Relaxed structures: F-43m GaN(110) on P-3m1 SnS2(0001)

4 cells of GaN(110) on 5 of SnS2(0001), with [1-10] along [1-100]; the film is strained by +1.9% and −0.2% in the plane and −0.6% along its normal. The learned potential PET-MAD placed the film on the substrate, for up to three pairs of terminations. DFT then relaxed up to 6 Å on each side of the interface, with the rest of the substrate held and the rest of the film rigid, and the same atoms of each slab alone.

The interface (48 Ga, 48 N, 40 S and 20 Sn atoms), relaxed in r2SCAN+rVV10:
156
Lattice="0 6.3461 0 -9.1599 -3.1731 0 0 0 53.76" pbc="T T F"
S -7.326 -2.113 6.595
S -9.158 1.06 6.595
S -5.494 1.06 6.595
S -1.83 1.06 6.595
S -3.662 4.234 6.595
Sn -9.158 -3.17 8.059
Sn -7.326 0.003 8.059
Sn -3.662 0.003 8.059
Sn -5.494 3.176 8.059
Sn -1.83 3.176 8.059
S -5.496 -1.055 9.522
S -7.328 2.118 9.522
S -3.664 2.118 9.522
S 0 2.118 9.522
S -1.832 5.291 9.522
S -7.328 -2.115 12.52
S -5.496 1.058 12.52
S -1.832 1.058 12.52
S -3.664 4.231 12.52
S 0 4.231 12.52
Sn -7.328 0 13.983
Sn -3.664 0 13.983
Sn 0 0 13.983
Sn -5.496 3.173 13.983
Sn -1.832 3.173 13.983
S -5.496 -1.058 15.447
S -7.328 2.115 15.447
S -3.664 2.115 15.447
S 0 2.115 15.447
S -1.832 5.288 15.447
S -7.328 -2.115 18.448
S -5.496 1.058 18.448
S -1.832 1.058 18.448
S -3.664 4.231 18.448
S 0 4.231 18.448
Sn -7.328 0 19.911
Sn -3.664 0 19.911
Sn 0 0 19.911
Sn -5.496 3.173 19.911
Sn -1.832 3.173 19.911
S -5.496 -1.058 21.375
S -7.328 2.115 21.375
S -3.664 2.115 21.375
S 0 2.115 21.375
S -1.832 5.288 21.375
S -7.317 -2.154 24.344
S -1.814 1.035 24.359
S -5.467 1.09 24.362
S -3.666 4.255 24.394
S -0.007 4.289 24.38
Sn -7.326 -0.006 25.752
Sn -3.653 0.032 25.843
Sn -1.828 3.148 25.809
Sn -9.137 -3.145 25.875
Sn -5.489 3.171 25.858
S -5.557 -1.051 27.249
S -9.119 -1.043 27.258
S -7.284 2.085 27.345
S -3.599 2.111 27.327
S -1.862 5.273 27.32
N -4.963 0.546 29.838
N -0.386 0.534 29.841
N -4.961 3.697 29.836
N -0.387 3.707 29.841
Ga -5.875 -1.052 30.007
Ga -5.915 2.121 29.985
Ga -1.333 5.294 29.957
Ga -1.3 2.118 30.051
Ga -8.362 -2.64 31.354
N -7.241 -1.052 31.376
Ga -8.361 0.536 31.354
Ga -3.782 0.538 31.355
N -7.247 2.121 31.381
N -2.665 2.121 31.401
Ga -3.783 3.704 31.356
N -2.668 5.293 31.367
Ga -6.077 -1.052 32.981
N -4.937 0.535 32.97
N -0.356 0.535 32.971
Ga -6.076 2.121 32.978
Ga -1.493 2.122 32.995
N -4.938 3.708 32.97
N -0.356 3.709 32.97
Ga -1.499 5.295 32.968
Ga -8.373 -2.639 34.541
N -7.234 -1.051 34.544
Ga -8.373 0.537 34.541
Ga -3.794 0.534 34.541
N -7.232 2.122 34.544
N -2.655 2.122 34.549
Ga -3.794 3.71 34.541
N -2.651 5.295 34.54
Ga -6.082 -1.051 36.119
N -4.94 0.536 36.119
N -0.36 0.536 36.119
Ga -6.082 2.122 36.119
Ga -1.502 2.122 36.119
N -4.94 3.709 36.119
N -0.36 3.709 36.119
Ga -1.502 5.295 36.119
Ga -8.372 -2.637 37.7
N -7.23 -1.051 37.7
Ga -8.372 0.536 37.7
Ga -3.792 0.536 37.7
N -7.23 2.122 37.7
N -2.65 2.122 37.7
Ga -3.792 3.709 37.7
N -2.65 5.295 37.7
Ga -6.082 -1.051 39.281
N -4.94 0.536 39.281
N -0.36 0.536 39.281
Ga -6.082 2.122 39.281
Ga -1.502 2.122 39.281
N -4.94 3.709 39.281
N -0.36 3.709 39.281
Ga -1.502 5.295 39.281
Ga -8.372 -2.637 40.862
N -7.23 -1.051 40.862
Ga -8.372 0.536 40.862
Ga -3.792 0.536 40.862
N -7.23 2.122 40.862
N -2.65 2.122 40.862
Ga -3.792 3.709 40.862
N -2.65 5.295 40.862
Ga -6.082 -1.051 42.443
N -4.94 0.536 42.443
N -0.36 0.536 42.443
Ga -6.082 2.122 42.443
Ga -1.502 2.122 42.443
N -4.94 3.709 42.443
N -0.36 3.709 42.443
Ga -1.502 5.295 42.443
Ga -8.362 -2.637 43.997
N -7.221 -1.051 44.024
Ga -8.362 0.536 43.997
Ga -3.782 0.536 43.997
N -7.221 2.122 44.024
N -2.641 2.122 44.024
Ga -3.782 3.709 43.997
N -2.641 5.295 44.024
Ga -6.067 -1.051 45.644
N -4.951 0.535 45.602
N -0.371 0.535 45.602
Ga -6.067 2.122 45.644
Ga -1.487 2.122 45.644
N -4.951 3.708 45.602
N -0.371 3.708 45.602
Ga -1.487 5.295 45.644
Ga -8.151 -2.639 46.946
Ga -8.151 0.534 46.946
Ga -3.571 0.534 46.946
Ga -3.571 3.707 46.946
N -7.25 -1.053 47.174
N -7.25 2.12 47.174
N -2.67 2.12 47.174
N -2.67 5.293 47.174

The strained slab of F-43m GaN(110) alone (48 Ga and 48 N atoms), relaxed in r2SCAN+rVV10:
96
Lattice="0 6.3461 0 -9.1599 -3.1731 0 0 0 30.72" pbc="T T F"
N -4.955 0.54 6.676
N -0.376 0.54 6.676
N -4.955 3.713 6.676
N -0.376 3.713 6.676
Ga -5.86 -1.046 6.901
Ga -5.86 2.127 6.901
Ga -1.28 2.127 6.901
Ga -1.28 5.3 6.901
Ga -8.356 -2.632 8.21
N -7.241 -1.046 8.249
Ga -8.356 0.541 8.21
Ga -3.777 0.541 8.21
N -7.241 2.127 8.249
N -2.661 2.127 8.249
Ga -3.777 3.714 8.21
N -2.661 5.3 8.249
N -4.932 0.541 9.833
N -0.352 0.541 9.833
N -4.932 3.714 9.833
N -0.352 3.714 9.833
Ga -6.073 -1.046 9.853
Ga -6.073 2.127 9.853
Ga -1.494 2.127 9.853
Ga -1.494 5.3 9.853
Ga -8.371 -2.632 11.406
N -7.23 -1.046 11.413
Ga -8.371 0.541 11.406
Ga -3.791 0.541 11.406
N -7.23 2.128 11.413
N -2.65 2.128 11.413
Ga -3.791 3.714 11.406
N -2.65 5.301 11.413
Ga -6.079 -1.045 12.986
N -4.936 0.541 12.986
N -0.357 0.541 12.986
Ga -6.079 2.128 12.986
Ga -1.499 2.128 12.986
N -4.936 3.714 12.986
N -0.357 3.714 12.986
Ga -1.499 5.301 12.986
Ga -8.368 -2.632 14.567
N -7.227 -1.045 14.566
Ga -8.368 0.541 14.567
Ga -3.789 0.541 14.567
N -7.227 2.128 14.566
N -2.647 2.128 14.566
Ga -3.789 3.714 14.567
N -2.647 5.301 14.566
Ga -6.079 -1.045 16.148
N -4.936 0.541 16.147
N -0.357 0.541 16.147
Ga -6.079 2.128 16.148
Ga -1.499 2.128 16.148
N -4.936 3.714 16.147
N -0.357 3.714 16.147
Ga -1.499 5.301 16.148
Ga -8.368 -2.632 17.729
N -7.227 -1.045 17.728
Ga -8.368 0.541 17.729
Ga -3.789 0.541 17.729
N -7.227 2.128 17.728
N -2.647 2.128 17.728
Ga -3.789 3.714 17.729
N -2.647 5.301 17.728
Ga -6.079 -1.045 19.31
N -4.936 0.541 19.309
N -0.357 0.541 19.309
Ga -6.079 2.128 19.31
Ga -1.499 2.128 19.31
N -4.936 3.714 19.309
N -0.357 3.714 19.309
Ga -1.499 5.301 19.31
Ga -8.359 -2.632 20.863
N -7.217 -1.046 20.891
Ga -8.359 0.541 20.863
Ga -3.779 0.541 20.863
N -7.217 2.128 20.891
N -2.637 2.128 20.891
Ga -3.779 3.714 20.863
N -2.637 5.301 20.891
Ga -6.064 -1.045 22.511
N -4.948 0.54 22.469
N -0.368 0.54 22.469
Ga -6.064 2.128 22.511
Ga -1.484 2.128 22.511
N -4.948 3.713 22.469
N -0.368 3.713 22.469
Ga -1.484 5.301 22.511
Ga -8.148 -2.634 23.812
Ga -8.148 0.539 23.812
Ga -3.568 0.539 23.812
Ga -3.568 3.712 23.812
N -7.247 -1.047 24.04
N -7.247 2.126 24.04
N -2.667 2.126 24.04
N -2.667 5.299 24.04
